Relaxed surfaces of Cs3Ti8O16 (Cm)

Miller indices refer to the conventional cell with roughly a = 20.6 Å, b = 6.0 Å, c = 7.4 Å, beta = 103.5°. A slab's termination, or an adsorbate's site, needn't be the most stable one. Unless it was free, the lattice is the bulk crystal's, which may come from another functional.

A (42-1) slab (15 Cs, 80 O and 40 Ti atoms, net moment 7 μB), relaxed in r2SCAN with the first 46 atoms held:
135
Lattice="11.5475 0 0 -4.7782 15.2108 0 0 0 28.0288" pbc="T T F"
O 1.963 2.387 12.244
O 11.142 0.497 12.251
Cs -0.648 3.694 12.31
O 4.219 4.226 12.309
O 6.417 6.195 12.28
O 8.758 8.111 12.266
O -0.406 9.924 12.277
O 1.821 11.816 12.28
O 4.112 13.771 12.27
Cs 2.625 6.607 13.209
O 6.512 3.889 13.543
O 8.776 5.759 13.539
O 4.076 11.526 13.54
O 1.883 0.087 13.558
O 4.269 1.944 13.56
O -0.374 7.567 13.588
O 1.877 9.545 13.551
Cs 6.52 10.086 13.6
O 6.4 13.388 13.581
Ti -2.242 7.63 14.124
Ti 4.482 13.378 14.123
Ti 11.456 0.08 14.166
Ti 2.314 1.891 14.195
Ti 4.708 3.723 14.189
Ti 6.88 5.789 14.153
Ti -0.081 9.485 14.176
Ti 2.174 11.415 14.185
O 0.367 1.913 14.775
O 2.751 3.725 14.786
O 4.978 5.617 14.79
O 7.269 7.573 14.78
O -2.026 9.51 14.761
O 0.342 11.4 14.753
Cs -2.269 12.707 14.82
O 2.598 13.239 14.819
O 4.796 15.208 14.789
Cs 5.782 0.408 15.719
O 7.233 5.327 16.05
O -4.392 14.771 16.048
O 2.783 1.369 16.097
O 5.034 3.347 16.06
Cs 9.677 3.887 16.109
O -1.99 7.19 16.091
O 0.262 9.1 16.068
O 2.648 10.957 16.069
O 4.891 12.902 16.053
Cs 0.856 3.7 8.356
O 2.519 8.747 8.434
O 4.899 1.139 8.536
O 7.152 2.962 8.515
O 9.597 4.904 8.514
Cs 8.013 9.684 8.486
O 7.09 12.443 8.512
O 0.335 6.659 8.604
O -2.036 14.322 8.642
O 4.918 10.49 8.663
Ti 7.857 4.565 9.16
Ti -3.807 14.064 9.223
Ti 3.258 0.76 9.334
Ti 5.461 2.76 9.298
Ti -1.418 6.522 9.299
Ti 0.902 8.337 9.256
Ti 3.111 10.363 9.287
Ti 5.407 12.18 9.331
O -1.098 8.471 9.613
O 1.297 0.901 9.726
O 8.126 6.675 9.724
O 3.441 12.31 9.653
O 3.479 2.805 9.792
O 5.755 4.676 9.786
Cs 4.916 7.41 9.767
O 1.158 10.338 9.82
O 5.689 14.146 9.778
Cs 7.77 0.178 9.937
Cs -0.654 12.608 10.793
O 5.777 2.389 11.047
O 1.214 7.963 11.036
O 3.541 0.478 11.105
O 8.096 4.328 11.103
O -1.2 6.198 11.076
O 3.471 9.955 11.07
O 5.67 11.86 11.105
O -3.538 13.727 11.127
Ti 1.477 0.45 11.635
Ti 6.214 4.338 11.62
Ti 8.296 6.283 11.608
Ti -0.805 8.134 11.643
Ti 6.09 13.875 11.629
Ti 3.76 2.483 11.712
Ti 1.495 9.877 11.685
Ti 3.647 11.923 11.662
Ti 0.953 1.336 16.635
Ti -1.69 9.08 16.632
Ti 5.285 14.656 16.63
Ti 3.157 3.331 16.723
Ti 5.328 5.178 16.705
Ti 7.685 7.181 16.651
Ti 0.756 10.965 16.712
Ti 2.953 12.732 16.727
O 10.397 1.406 17.24
O 1.12 3.299 17.249
O 3.424 5.261 17.24
O 1.013 12.892 17.211
O 5.688 7.143 17.312
O 7.92 9.123 17.278
O -1.291 11.019 17.27
O 3.327 14.765 17.269
Cs 0.686 6.624 17.788
O 8.007 6.786 18.527
O -1.32 8.679 18.515
O 1.116 0.993 18.554
O 3.387 2.89 18.587
O 5.76 4.835 18.575
Cs 3.961 9.571 18.642
O 0.975 10.523 18.598
O 3.311 12.487 18.596
O 5.596 14.373 18.654
Ti 10.623 1.133 19.011
Ti 1.407 2.983 19.043
Ti 6.054 6.745 19.046
Ti -0.954 10.606 19.026
Cs -3.26 13.274 19.039
Ti 3.619 14.431 19.029
Ti 8.223 8.785 19.065
Ti 1.232 12.629 19.122
Ti 3.679 4.949 19.152
O 8.908 0.909 19.718
O -0.271 2.687 19.789
O 1.934 4.613 19.764
O 4.348 6.561 19.814
O 6.588 8.399 19.828
O -2.665 10.343 19.822
O -0.477 12.261 19.777
O 1.909 14.253 19.794
Cs 6.136 2.071 19.893

A (31-1) slab (9 Cs, 48 O and 24 Ti atoms, net moment 1.3 μB), relaxed in r2SCAN with the first 27 atoms held:
81
Lattice="9.4949 0 0 1.9717 11.3779 0 0 0 28.3236" pbc="T T F"
O 6.163 4.047 12.27
Ti 4.356 4.798 12.4
O 2.533 5.557 12.477
O 7.585 1.515 12.805
Ti 5.672 2.129 12.858
O 3.85 2.91 12.953
O 10.939 10.294 13.265
Ti 9.096 11.026 13.329
O 5.265 0.289 13.48
Cs 1.241 1.091 13.708
O 2.946 7.803 13.806
Ti 10.549 8.432 13.915
O 8.722 9.179 14.037
Cs 8.396 4.295 14.181
Cs 5.953 8.04 14.265
O 4.429 5.261 14.372
Ti 2.503 5.892 14.424
O 10.1 6.65 14.467
O 5.749 2.6 14.81
Ti 3.908 3.455 14.872
O 1.993 4.006 14.981
O 7.136 0.061 15.316
Ti 5.234 0.764 15.394
O 3.442 1.469 15.519
O 10.567 8.91 15.853
Ti 8.787 9.663 15.982
O 6.876 10.269 16.053
O 9.7 1.744 8.107
O 6.305 3.201 8.433
Ti 7.92 2.282 8.549
O 3.779 10.679 8.689
O 7.587 0.451 8.871
Ti 0.111 0.085 8.992
Cs 3.386 1.98 9.007
Cs 7.969 9.253 9.121
O 5.226 8.119 9.17
O 11.128 9.538 9.43
Ti 3.629 9.011 9.519
O 6.714 5.67 9.893
O 3.061 7.108 9.981
Ti 5.027 6.45 10.077
Ti 6.269 3.863 10.224
O 8.116 3.047 10.287
O 4.43 4.588 10.309
Cs 9.879 5.516 10.317
O 9.53 0.434 10.783
Ti 7.538 1.139 10.836
O 5.728 1.875 10.911
O 3.496 9.332 11.325
Ti 11.005 9.86 11.373
O 9.137 10.611 11.442
O 4.896 6.755 11.864
Ti 2.952 7.465 11.905
O 10.539 8.035 11.939
O 2.448 6.258 16.368
Ti 10.184 7.016 16.44
O 8.225 7.684 16.445
O 3.866 3.763 16.856
Ti 1.978 4.308 16.901
O 9.538 5.07 16.934
O 5.273 1.13 17.346
Ti 3.492 1.906 17.424
O 1.497 2.483 17.591
O 8.681 9.839 17.921
Cs 2.061 10.924 17.898
Ti 6.799 10.546 18.106
O 4.978 11.317 18.099
Ti 8.059 7.892 18.25
Cs 4.578 6.294 18.519
O 9.952 7.289 18.468
O 6.433 8.76 18.523
Ti 9.445 5.412 18.728
O 1.902 4.809 18.803
O 7.723 6.176 18.924
O 3.519 2.532 19.408
Ti 1.426 2.943 19.401
Cs 6.624 2.494 19.582
O 9.291 3.773 19.714
Ti 3.191 0.736 19.814
O 6.834 11.282 19.861
O 1.415 1.259 20.239

A (001) slab (6 Cs, 32 O and 16 Ti atoms, net moment 6 μB), relaxed in r2SCAN with the first 19 atoms held:
54
Lattice="5.9557 0 0 2.9778 10.3077 0 0 0 30.8336" pbc="T T F"
O 5.956 0.031 12.784
O 1.464 2.595 12.819
O 4.492 2.595 12.819
O 5.956 5.14 12.812
O 2.978 5.16 12.759
O 4.472 7.711 12.877
O 7.439 7.711 12.877
O 2.978 0.006 12.966
Cs 5.956 1.387 15.403
Cs 2.978 4.051 15.37
Cs 5.956 8.358 15.463
O 1.497 2.664 17.934
O 4.458 2.664 17.934
O 5.956 5.293 17.916
O 5.956 0.031 17.99
O 2.978 5.239 17.988
O 4.484 7.847 18.031
O 7.427 7.847 18.031
O 2.978 0.064 18.061
Cs 2.978 1.699 8.502
O 5.956 3.417 10.746
O 1.54 0.887 10.849
O 4.416 0.887 10.849
O 2.978 3.408 10.809
O 4.489 6.024 10.83
O 7.423 6.024 10.83
O 2.978 8.624 10.834
O 5.956 8.615 10.902
Ti 5.956 1.726 11.686
Ti 1.502 4.328 11.711
Ti 4.454 4.328 11.711
Ti 2.978 6.918 11.83
Ti 4.455 9.421 11.833
Ti 7.456 9.421 11.833
Ti 5.956 6.836 11.887
Ti 2.978 1.674 12.046
Ti 5.956 3.551 18.846
Ti 4.434 6.107 18.936
Ti 7.477 6.107 18.936
Ti 1.483 0.95 19.008
Ti 4.473 0.95 19.008
Ti 2.978 3.447 19.072
Ti 5.956 8.647 19.116
Ti 2.978 8.718 19.062
O 5.956 1.833 19.942
O 1.455 4.377 19.96
O 4.501 4.377 19.96
O 2.978 6.915 19.979
O 5.956 6.916 20.015
O 2.978 1.804 20.094
O 4.474 9.532 20.096
O 7.438 9.532 20.096
Cs 5.956 5.09 22.294
Cs 2.978 0.164 22.396

A (601) slab (12 Cs, 64 O and 32 Ti atoms, net moment 9.2 μB), relaxed in r2SCAN with the first 42 atoms held:
108
Lattice="5.9557 0 0 2.9778 26.6036 0 0 0 26.9447" pbc="T T F"
O 5.956 13.463 11.572
Ti 1.501 12.207 11.709
Ti 4.455 12.207 11.709
O 2.978 13.596 11.699
O 5.956 10.826 11.845
O 2.978 10.904 11.86
Cs 2.978 7.618 11.966
Cs 5.956 16.379 12.011
Ti 5.956 20.47 12.294
O 4.492 21.847 12.298
O 7.419 21.847 12.298
O 4.458 19.178 12.462
O 7.453 19.178 12.462
Ti 2.978 20.515 12.538
Cs 2.978 24.767 12.617
O 2.978 3.583 13.015
O 5.956 3.552 12.968
O 2.978 0.954 13.106
Ti 1.471 2.226 13.092
Ti 4.484 2.226 13.092
O 5.956 0.981 13.191
Ti 5.956 10.672 13.757
O 1.494 11.996 13.754
O 4.461 11.996 13.754
O 1.506 9.397 13.886
O 4.45 9.397 13.886
Ti 2.978 10.76 13.901
O 5.956 20.314 14.354
Ti 4.455 19.059 14.491
Ti 7.456 19.059 14.491
O 2.978 20.447 14.481
O 5.956 17.678 14.627
O 2.978 17.755 14.642
Cs 2.978 14.47 14.748
Cs 5.956 23.23 14.793
Ti 2.978 0.718 15.076
O 1.514 2.095 15.08
O 4.441 2.095 15.08
O 4.458 26.029 15.244
O 7.453 26.029 15.244
Ti 5.956 0.763 15.32
Cs 5.956 5.015 15.399
O 4.483 24.831 8.157
O 7.429 24.831 8.157
O 4.473 22.332 8.356
O 7.438 22.332 8.356
Ti 2.978 23.745 8.462
Ti 5.956 23.679 8.484
Cs 2.978 0.94 8.803
O 5.956 6.644 8.833
O 2.978 6.653 8.904
Cs 5.956 9.808 9.047
O 2.978 4.141 9.108
O 5.956 4.127 9.061
Ti 1.485 5.527 9.185
Ti 4.471 5.527 9.185
O 4.437 14.989 9.462
O 7.474 14.989 9.462
Cs 2.978 17.835 9.474
O 1.542 12.436 9.726
O 4.414 12.436 9.726
Ti 5.956 13.856 9.662
Ti 2.978 13.811 9.837
O 5.956 20.675 10.321
Ti 4.449 21.91 10.277
Ti 7.462 21.91 10.277
O 2.978 23.371 10.252
O 5.956 23.363 10.28
O 2.978 20.679 10.374
Ti 5.956 3.716 10.973
O 1.464 5.218 10.991
O 4.492 5.218 10.991
O 1.504 2.489 11.076
O 4.451 2.489 11.076
Ti 2.978 3.827 11.088
O 2.978 10.441 15.797
O 5.956 10.451 15.821
O 2.978 7.706 15.859
O 5.956 7.792 15.881
Ti 1.449 9.138 15.875
Ti 4.506 9.138 15.875
O 4.462 18.922 16.54
O 7.449 18.922 16.54
O 4.46 16.186 16.623
O 7.452 16.186 16.623
Ti 5.956 17.637 16.58
Ti 2.978 17.655 16.684
O 2.978 0.497 17.104
Ti 4.475 25.713 17.137
Ti 7.437 25.713 17.137
O 5.956 0.538 17.213
O 2.978 24.573 17.397
Cs 2.978 21.413 17.468
O 5.956 24.589 17.495
Cs 2.978 3.373 17.721
Ti 2.978 7.415 17.664
Ti 5.956 7.397 17.814
O 1.537 8.832 17.786
O 4.419 8.832 17.786
O 1.521 6.272 18.02
O 4.434 6.272 18.02
Ti 4.483 15.811 18.406
Ti 7.428 15.811 18.406
Cs 5.956 11.635 18.489
O 2.978 17.235 18.53
O 5.956 17.173 18.547
O 5.956 14.666 18.689
O 2.978 14.735 18.759

A (401) slab (9 Cs, 48 O and 24 Ti atoms, net moment 4.1 μB), relaxed in r2SCAN with the first 27 atoms held:
81
Lattice="5.9557 0 0 2.9778 19.9471 0 0 0 26.8143" pbc="T T F"
Cs 5.956 8.71 11.9
O 4.458 11.419 12.738
O 7.453 11.419 12.738
O 1.506 1.535 12.784
O 4.45 1.535 12.784
Ti 5.956 2.816 12.834
Ti 5.956 12.721 12.751
O 4.492 14.085 12.948
O 7.419 14.085 12.948
Ti 2.978 2.883 12.989
O 1.494 4.127 13.015
O 4.461 4.127 13.015
Ti 2.978 12.733 12.999
Cs 2.978 16.932 13.671
Cs 2.978 6.438 14.345
O 5.956 19.627 14.543
O 2.978 19.641 14.631
Ti 1.471 0.941 14.707
Ti 4.484 0.941 14.707
O 5.956 9.631 14.672
O 2.978 9.706 14.698
Ti 4.455 11.018 14.73
Ti 7.456 11.018 14.73
O 2.978 2.296 14.821
O 5.956 2.271 14.77
O 5.956 12.28 14.77
O 2.978 12.394 14.914
Cs 5.956 3.013 8.01
O 1.539 5.184 9.116
O 4.417 5.184 9.116
O 4.474 15.048 9.074
O 7.437 15.048 9.074
O 4.485 17.554 9.149
O 7.426 17.554 9.149
Ti 5.956 6.614 9.304
O 1.525 7.748 9.254
O 4.431 7.748 9.254
Ti 5.956 16.344 9.332
Ti 2.978 16.452 9.343
Ti 2.978 6.526 9.465
Cs 2.978 10.525 9.631
O 5.956 13.2 10.844
O 5.956 3.289 10.864
O 2.978 13.191 10.863
O 2.978 3.345 10.979
Ti 1.473 4.597 11.038
Ti 4.483 4.597 11.038
Ti 4.439 14.426 10.95
Ti 7.473 14.426 10.95
O 2.978 15.886 11.094
O 5.956 15.887 11.101
Cs 5.956 19.58 11.057
O 5.956 5.918 11.165
O 2.978 6.063 11.238
Cs 5.956 15.075 15.428
O 4.457 17.762 16.344
O 7.454 17.762 16.344
O 1.498 7.875 16.454
O 4.458 7.875 16.454
Ti 5.956 9.32 16.602
Ti 5.956 19.215 16.581
O 1.492 0.564 16.67
O 4.464 0.564 16.67
Ti 2.978 9.331 16.704
O 4.464 10.603 16.733
O 7.447 10.603 16.733
Ti 2.978 19.198 16.677
Cs 5.956 3.155 17.639
Cs 2.978 12.931 18.017
Ti 4.466 17.176 18.107
Ti 7.445 17.176 18.107
Ti 1.474 7.273 18.167
Ti 4.482 7.273 18.167
O 2.978 15.982 18.178
O 5.956 6.108 18.298
O 5.956 16.001 18.267
O 2.978 6.163 18.367
O 5.956 18.502 18.405
O 5.956 8.607 18.486
O 2.978 8.67 18.48
O 2.978 18.467 18.489

A (401) slab (9 Cs, 48 O and 24 Ti atoms, net moment 1.8 μB), relaxed in r2SCAN with the first 27 atoms held:
81
Lattice="5.9557 0 0 2.9778 19.9471 0 0 0 26.8143" pbc="T T F"
Cs 5.956 8.71 11.9
O 4.458 11.419 12.738
O 7.453 11.419 12.738
O 1.506 1.535 12.784
O 4.45 1.535 12.784
Ti 5.956 2.816 12.834
Ti 5.956 12.721 12.751
O 4.492 14.085 12.948
O 7.419 14.085 12.948
Ti 2.978 2.883 12.989
O 1.494 4.127 13.015
O 4.461 4.127 13.015
Ti 2.978 12.733 12.999
Cs 2.978 16.932 13.671
Cs 2.978 6.438 14.345
O 5.956 19.627 14.543
O 2.978 19.641 14.631
Ti 1.471 0.941 14.707
Ti 4.484 0.941 14.707
O 5.956 9.631 14.672
O 2.978 9.706 14.698
Ti 4.455 11.018 14.73
Ti 7.456 11.018 14.73
O 2.978 2.296 14.821
O 5.956 2.271 14.77
O 5.956 12.28 14.77
O 2.978 12.394 14.914
Cs 5.956 3 8.015
O 1.54 5.179 9.116
O 4.416 5.179 9.116
O 4.489 15.036 9.113
O 7.422 15.036 9.113
O 4.499 17.575 9.127
O 7.413 17.575 9.127
Ti 5.956 6.608 9.305
O 1.523 7.743 9.254
O 4.433 7.743 9.254
Ti 2.978 16.515 9.314
Ti 5.956 16.363 9.352
Ti 2.978 6.525 9.465
Cs 2.978 10.545 9.637
O 5.956 3.285 10.867
O 2.978 13.158 10.908
O 5.956 13.19 10.916
Ti 4.401 14.478 10.936
Ti 7.51 14.478 10.936
O 2.978 3.34 10.983
Ti 1.474 4.596 11.036
Ti 4.482 4.596 11.036
O 2.978 15.892 11.112
O 5.956 15.924 11.116
Cs 5.956 19.562 11.071
O 5.956 5.918 11.164
O 2.978 6.06 11.237
Cs 5.956 15.104 15.376
O 4.454 17.741 16.359
O 7.458 17.741 16.359
O 1.497 7.88 16.452
O 4.459 7.88 16.452
O 1.477 0.563 16.64
O 4.478 0.563 16.64
Ti 5.956 9.321 16.605
Ti 5.956 19.176 16.578
Ti 2.978 9.324 16.71
O 4.464 10.6 16.731
O 7.448 10.6 16.731
Ti 2.978 19.196 16.686
Cs 5.956 3.143 17.633
Cs 2.978 12.935 18.006
Ti 4.48 17.158 18.122
Ti 7.431 17.158 18.122
Ti 1.473 7.272 18.17
Ti 4.483 7.272 18.17
O 5.956 15.971 18.2
O 5.956 6.107 18.295
O 2.978 16.007 18.322
O 2.978 6.164 18.373
O 2.978 18.525 18.442
O 5.956 18.468 18.448
O 5.956 8.61 18.486
O 2.978 8.671 18.481

A (11-1) slab (9 Cs, 48 O and 24 Ti atoms, net moment 5 μB), relaxed in r2SCAN with the first 31 atoms held:
81
Lattice="9.4949 0 0 -3.7875 10.0384 0 0 0 30.1354" pbc="T T F"
Ti 3.337 7.882 12.416
O 3.798 9.801 12.696
O 1.478 8.406 12.815
Ti 5.672 0.302 12.994
O 6.163 2.294 13.237
Cs -2.547 9.046 13.349
O 3.85 0.977 13.398
Ti 4.356 2.927 13.661
O 4.807 4.923 13.863
O 2.533 3.589 14.039
Ti 3.028 5.559 14.287
O 3.348 7.453 14.399
O 1.117 6.084 14.598
Ti 1.447 8.063 14.756
O 1.962 9.977 14.969
Cs 8.396 1.744 15.083
O -0.346 8.656 15.157
Ti 3.908 0.695 15.374
O 1.993 1.154 15.697
O 4.429 2.548 15.651
Ti 2.503 3.104 15.955
O 2.946 5.101 16.167
O 0.605 3.779 16.302
Ti 1.054 5.631 16.522
Cs 5.953 5.131 16.683
O 1.444 7.597 16.685
O -0.773 6.264 16.937
Ti -0.399 8.24 17.041
O 3.85 0.12 17.321
O -2.258 8.763 17.439
Ti 1.936 0.659 17.618
O 5.268 8.348 8.243
O 0.306 1.916 8.532
Ti 9.184 0.118 8.661
O 7.479 0.828 8.805
Cs 3.166 3.437 8.969
Ti 8.234 2.721 9.246
O -0.948 4.553 9.323
O 6.319 3.309 9.443
Ti 6.857 5.213 9.927
O 4.928 5.76 9.875
Cs 0.421 8.341 9.88
O -2.371 7.061 9.968
Ti 5.336 7.653 9.971
O 5.727 9.612 10.426
O 3.362 8.32 10.53
Ti 7.568 0.229 10.749
O 8.138 2.188 11.014
O 5.637 0.818 11.078
Ti 6.159 2.689 11.327
O 4.362 3.436 11.656
O 6.739 4.722 11.671
Ti 4.764 5.347 11.938
O 5.157 7.249 12.049
Cs 0.215 4.506 12.307
O 2.898 5.946 12.294
Cs 4.016 8.743 17.324
O 2.471 2.567 17.891
O 0.152 1.331 18.032
Ti 0.649 3.214 18.231
O -1.319 3.918 18.52
O 1.091 5.136 18.502
Ti -0.689 5.912 18.895
O -0.311 7.76 19.029
O 6.782 6.449 19.189
Ti -2.142 8.451 19.46
O 1.96 0.247 19.618
O 5.391 8.956 19.828
Cs 4.714 1.448 19.887
Ti 0.009 0.931 20.241
O 7.752 1.532 20.224
Ti 8.03 3.397 20.247
O 0.485 2.787 20.274
O 6.343 4.05 20.802
O -0.884 5.213 20.819
Ti 6.735 5.876 20.932
Cs 2.269 5.203 21.201
O -2.011 7.792 21.363
Ti 5.777 8.46 21.589
O 5.202 6.675 21.766
O 0.126 0.259 21.957

A (11-1) slab (15 Cs, 80 O and 40 Ti atoms, net moment 6.9 μB), relaxed in r2SCAN with the first 31 atoms held:
135
Lattice="9.4949 0 0 -3.7875 10.0384 0 0 0 39.3845" pbc="T T F"
Ti -0.399 8.24 17.041
O 3.85 0.12 17.321
O -2.258 8.763 17.439
Ti 1.936 0.659 17.618
O 2.428 2.651 17.861
O 0.114 1.334 18.023
Cs 3.212 9.404 17.974
Ti 0.621 3.284 18.285
O 1.072 5.28 18.487
O -1.202 3.946 18.664
Ti -0.708 5.916 18.911
O -0.387 7.81 19.024
O 6.876 6.441 19.222
Ti -2.289 8.42 19.381
O 2.014 0.296 19.594
Cs 4.661 2.101 19.708
O 5.413 9.013 19.782
Ti 0.173 1.052 19.998
O 7.752 1.512 20.322
O 0.693 2.905 20.275
Ti -1.233 3.461 20.579
O -0.79 5.458 20.791
O 6.364 4.136 20.927
Ti 6.813 5.988 21.146
Cs 2.217 5.489 21.307
O -2.292 7.954 21.309
O 4.987 6.621 21.561
Ti 5.36 8.597 21.666
O 0.114 0.477 21.945
O 3.501 9.121 22.064
Ti 7.696 1.016 22.243
O 5.296 8.346 8.227
O 0.312 1.915 8.537
Ti 9.186 0.126 8.649
O 7.476 0.83 8.794
Cs 3.174 3.501 8.964
Ti 8.237 2.717 9.259
O 6.334 3.32 9.441
O -0.926 4.548 9.354
Ti 6.878 5.201 9.942
O 4.968 5.758 9.89
O -2.339 7.057 9.947
Ti 5.381 7.651 9.944
Cs 0.439 8.366 9.852
O 5.731 9.602 10.415
O 3.373 8.3 10.483
Ti 7.567 0.232 10.737
O 8.13 2.182 11.027
O 5.643 0.827 11.057
Ti 6.15 2.657 11.339
O 4.377 3.437 11.644
O 6.744 4.727 11.679
Ti 4.787 5.34 11.997
O 5.175 7.272 12.054
O 2.929 5.938 12.276
Ti 3.372 7.862 12.323
Cs 0.186 4.501 12.369
O 1.458 8.417 12.746
O 3.744 9.774 12.699
Ti 5.65 0.306 13.033
Cs -2.453 9.241 13.148
O 6.179 2.315 13.238
O 3.873 0.989 13.466
Ti 4.359 2.979 13.638
O 4.842 4.923 13.919
O 2.539 3.6 14.04
Ti 3.031 5.6 14.28
O 3.333 7.471 14.386
O 1.091 6.105 14.611
Ti 1.458 8.089 14.718
O 1.958 9.99 15.027
Cs 8.369 1.683 15.152
O -0.348 8.68 15.158
Ti 3.937 0.7 15.412
O 4.403 2.541 15.647
O 2.012 1.173 15.71
Ti 2.486 3.142 15.961
O 2.94 5.095 16.194
O 0.61 3.782 16.304
Ti 1.074 5.668 16.508
Cs 5.939 5.176 16.679
O 1.444 7.608 16.693
O -0.779 6.284 16.945
O 8.177 3 22.486
Cs -0.436 9.731 22.523
O 5.866 1.686 22.65
Ti 6.34 3.616 22.911
O 6.836 5.62 23.102
O 4.553 4.314 23.3
Ti 5.055 6.245 23.534
O 5.379 8.174 23.655
O 3.151 6.793 23.855
Ti 3.474 8.763 23.99
O 7.775 0.657 24.217
Cs 0.947 2.488 24.26
O 1.696 9.364 24.417
Ti 5.971 1.391 24.649
O 6.452 3.242 24.886
O 4.05 1.88 24.969
Ti 4.536 3.874 25.286
O 5.016 5.833 25.439
O 2.624 4.481 25.554
Cs -1.419 5.619 25.828
Ti 3.083 6.359 25.777
O 3.497 8.335 25.974
O 1.246 7.035 26.141
Ti 1.689 8.941 26.308
Cs -3.314 9.301 26.469
O 5.861 0.822 26.574
O -0.185 9.548 26.688
Ti 3.941 1.427 26.857
O 4.521 3.304 27.179
O 2.176 2.068 27.252
Ti 2.664 3.959 27.481
O 0.703 4.644 27.738
O 3.107 5.872 27.746
Ti 1.305 6.635 28.112
O 1.71 8.476 28.286
O -0.709 7.182 28.373
Ti -0.122 9.198 28.681
O 3.968 0.994 28.871
O -2.09 9.693 29.037
Cs 6.753 2.102 29.159
Ti 2.022 1.657 29.479
O 0.268 2.261 29.451
O 2.486 3.518 29.516
Ti 0.539 4.122 29.471
O -1.16 4.77 29.995
O 1.096 5.947 30.036
Ti -0.78 6.599 30.114
Cs 4.284 5.943 30.436
O -0.028 8.501 30.579
Ti -1.731 9.177 30.797
O -2.322 7.395 30.938
O 2.113 0.972 31.189

A (421) slab (15 Cs, 80 O and 40 Ti atoms, net moment 11 μB), relaxed in r2SCAN with the first 46 atoms held:
135
Lattice="14.2928 0 0 5.469 13.2794 0 0 0 28.2238" pbc="T T F"
Cs 16.907 10.411 12.288
Cs 7.002 13.239 12.71
O 6.489 6.499 12.835
O 13.311 1.589 12.908
O 1.431 3.238 12.931
O 3.974 4.818 12.859
O 8.878 8.23 12.881
O 11.328 9.802 12.915
O 13.865 11.458 12.872
O 16.302 13.157 12.89
O 8.353 0.85 12.977
O 10.862 2.456 12.976
O 13.261 4.188 13.044
O 3.973 7.488 13.017
O 6.412 9.123 13.008
O 8.842 10.828 13.035
O 11.392 12.451 12.976
O 15.698 5.931 13.067
Cs 5.418 2.029 13.503
Ti 4.968 6.07 14.035
Ti 11.76 1.077 14.085
Ti 2.399 4.501 14.103
Ti 7.37 7.716 14.112
Ti 9.848 9.461 14.087
Ti 12.295 11.139 14.121
Ti 14.143 2.895 14.184
Ti 14.657 12.731 14.19
Cs 8.887 3.673 14.611
Cs 13.275 6.501 15.033
O 0.858 1.492 15.204
O 3.308 3.064 15.238
O 5.846 4.719 15.195
O 8.282 6.418 15.212
O 10.76 8.13 15.23
O 15.716 11.359 15.181
O 18.231 13.04 15.157
O 10.246 0.75 15.339
O 12.685 2.384 15.331
O 3.373 5.713 15.299
O 5.802 7.391 15.3
O 8.311 8.997 15.299
O 13.173 9.779 15.254
O 15.115 4.089 15.358
O 10.71 10.729 15.366
O 13.147 12.472 15.389
Cs 17.16 8.57 15.825
O 9.433 1.96 8.292
O 12.176 3.163 8.306
O 14.498 5.101 8.261
O 2.905 6.397 8.344
O 5.115 8.386 8.302
O 7.24 10.466 8.334
O 9.969 11.92 8.317
O 6.759 0.577 8.37
Cs 13.8 0.678 8.701
Cs 4.63 3.776 9.346
Ti 8.153 1.221 9.394
Ti 10.725 2.742 9.395
Ti 13.171 4.371 9.358
Ti 15.694 5.983 9.363
Ti 3.826 7.618 9.397
Ti 6.162 9.424 9.418
Ti 8.599 11.241 9.365
Ti 11.082 12.828 9.467
O 14.445 13.197 10.443
O 11.508 1.508 10.502
O 13.965 3.154 10.539
O 11.452 4.225 10.477
O 16.416 7.547 10.469
O 7.074 8.254 10.51
O 11.975 11.559 10.477
O 2.168 4.818 10.585
O 13.994 5.844 10.61
O 4.652 6.507 10.581
O 4.579 9.179 10.604
O 9.459 9.955 10.562
O 9.035 2.56 10.692
O 9.528 12.675 10.69
O 6.556 0.93 10.805
O 6.965 10.888 10.783
Cs 8.962 5.969 10.934
Cs 13.269 8.818 10.924
Ti 12.955 12.851 11.741
Ti 9.867 1.179 11.771
Ti 12.389 2.937 11.803
Ti 14.806 4.583 11.798
Ti 5.486 7.913 11.845
Ti 7.941 9.674 11.785
Ti 10.357 11.239 11.788
Ti 2.917 6.214 11.88
Ti 1.801 2.704 16.346
Ti 13.589 0.967 16.442
Ti 4.332 4.384 16.435
Ti 9.284 7.675 16.4
Ti 14.145 11.008 16.395
Ti 16.761 12.582 16.407
Ti 6.667 5.973 16.49
Ti 11.587 9.415 16.492
Cs 6.381 10.172 17.043
Cs 10.747 13.146 17.111
O 2.691 1.391 17.61
O 7.671 4.744 17.55
O 10.09 6.387 17.598
O 12.52 8.112 17.576
O 17.489 11.238 17.572
O 5.752 13.024 17.551
O 12.053 0.687 17.658
O 14.517 2.362 17.701
O 5.096 3.027 17.68
O 2.637 4.08 17.688
O 5.11 5.788 17.698
O 7.613 7.385 17.699
O 10.048 9.044 17.745
O 15.032 9.648 17.673
O 12.53 10.767 17.743
O 15.061 12.349 17.681
Cs 9.577 2.094 18.157
Ti 1.083 1.147 18.709
Ti 3.462 2.889 18.821
Ti 8.442 6.192 18.804
Ti 13.362 9.544 18.826
Ti 15.827 11.142 18.825
Ti 5.954 4.497 18.916
Ti 10.9 7.851 18.875
Ti 18.383 12.716 18.916
Cs 2.763 6.444 19.402
O 4.444 4.026 19.946
O 9.597 7.102 19.946
O 14.5 10.506 19.949
O 14.178 0.355 19.988
O 2.178 2.087 19.977
O 7.218 5.38 19.952
O 12.118 8.721 19.959
O 17.003 12.038 19.957
Cs 0.877 1.382 22.35
